Relaxed surfaces of Y2Ga3GeCd (P-3m1)

Miller indices refer to the conventional cell with roughly a = 4.3 Å, c = 19.3 Å. A slab's termination, or an adsorbate's site, needn't be the most stable one. Unless it was free, the lattice is the bulk crystal's, which may come from another functional.

A (0001) slab (2 Cd, 6 Ga, 2 Ge and 4 Y atoms), relaxed in RPBE:
14
Lattice="4.3665 0 0 -2.1832 3.7815 0 0 0 32.5434" pbc="T T F"
Cd 0 2.521 7.915
Ge 2.183 1.26 8.669
Y 0 0 10.15
Ga 0 2.521 12.108
Ga 2.183 1.26 12.525
Y 0 0 14.26
Ga 2.183 1.26 16.057
Ga 0 2.521 16.486
Y 0 0 18.283
Ga 0 2.521 20.019
Ga 2.183 1.26 20.436
Y 0 0 22.394
Ge 0 2.521 23.875
Cd 2.183 1.26 24.629

A (0001) slab with O added as an adsorbate (6 Cd, 18 Ga, 6 Ge, 1 O and 12 Y atoms), relaxed in RPBE with the first 33 atoms held:
43
Lattice="0 7.563 0 -6.5497 3.7815 0 0 0 32.5434" pbc="T T F"
Cd -4.366 2.521 6.665
Cd 0 2.521 6.665
Cd -2.183 6.302 6.665
Ge -2.183 1.26 7.419
Ge -4.366 5.042 7.419
Ge 0 5.042 7.419
Y 0 0 8.9
Y -2.183 3.781 8.9
Y -4.366 7.563 8.9
Ga -4.366 2.521 10.858
Ga 0 2.521 10.858
Ga -2.183 6.302 10.858
Ga -2.183 1.26 11.275
Ga -4.366 5.042 11.275
Ga 0 5.042 11.275
Y 0 0 13.01
Y -2.183 3.781 13.01
Y -4.366 7.563 13.01
Ga -2.183 1.26 14.807
Ga -4.366 5.042 14.807
Ga 0 5.042 14.807
Ga -4.366 2.521 15.236
Ga 0 2.521 15.236
Ga -2.183 6.302 15.236
Y 0 0 17.033
Y -2.183 3.781 17.033
Y -4.366 7.563 17.033
Ga -4.366 2.521 18.769
Ga 0 2.521 18.769
Ga -2.183 6.302 18.769
Ga -2.183 1.26 19.186
Ga -4.366 5.042 19.186
Ga 0 5.042 19.186
Y -2.167 3.868 21.06
Y -4.283 7.534 21.06
Y -0.06 7.529 21.185
Ge -4.298 2.558 22.452
Ge -6.483 6.343 22.452
Ge -2.23 6.275 22.984
Cd -2.121 1.368 23.265
Cd -6.425 8.824 23.265
Cd -4.669 4.868 23.723
O -2.96 5.854 24.593

A (0001) slab (6 Cd, 18 Ga, 6 Ge and 12 Y atoms), relaxed in RPBE with the first 33 atoms held:
42
Lattice="0 7.563 0 -6.5497 3.7815 0 0 0 32.5434" pbc="T T F"
Cd -4.366 2.521 6.665
Cd 0 2.521 6.665
Cd -2.183 6.302 6.665
Ge -2.183 1.26 7.419
Ge -4.366 5.042 7.419
Ge 0 5.042 7.419
Y 0 0 8.9
Y -2.183 3.781 8.9
Y -4.366 7.563 8.9
Ga -4.366 2.521 10.858
Ga 0 2.521 10.858
Ga -2.183 6.302 10.858
Ga -2.183 1.26 11.275
Ga -4.366 5.042 11.275
Ga 0 5.042 11.275
Y 0 0 13.01
Y -2.183 3.781 13.01
Y -4.366 7.563 13.01
Ga -2.183 1.26 14.807
Ga -4.366 5.042 14.807
Ga 0 5.042 14.807
Ga -4.366 2.521 15.236
Ga 0 2.521 15.236
Ga -2.183 6.302 15.236
Y 0 0 17.033
Y -2.183 3.781 17.033
Y -4.366 7.563 17.033
Ga -4.366 2.521 18.769
Ga 0 2.521 18.769
Ga -2.183 6.302 18.769
Ga -2.183 1.26 19.186
Ga -4.366 5.042 19.186
Ga 0 5.042 19.186
Y 0 0.009 21.132
Y -2.179 3.783 21.133
Y -4.371 7.564 21.133
Ge -4.367 2.527 22.616
Ge 0 2.526 22.635
Ge -2.183 6.308 22.616
Cd -2.188 1.263 23.372
Cd -4.361 5.045 23.372
Cd 0 5.053 23.366
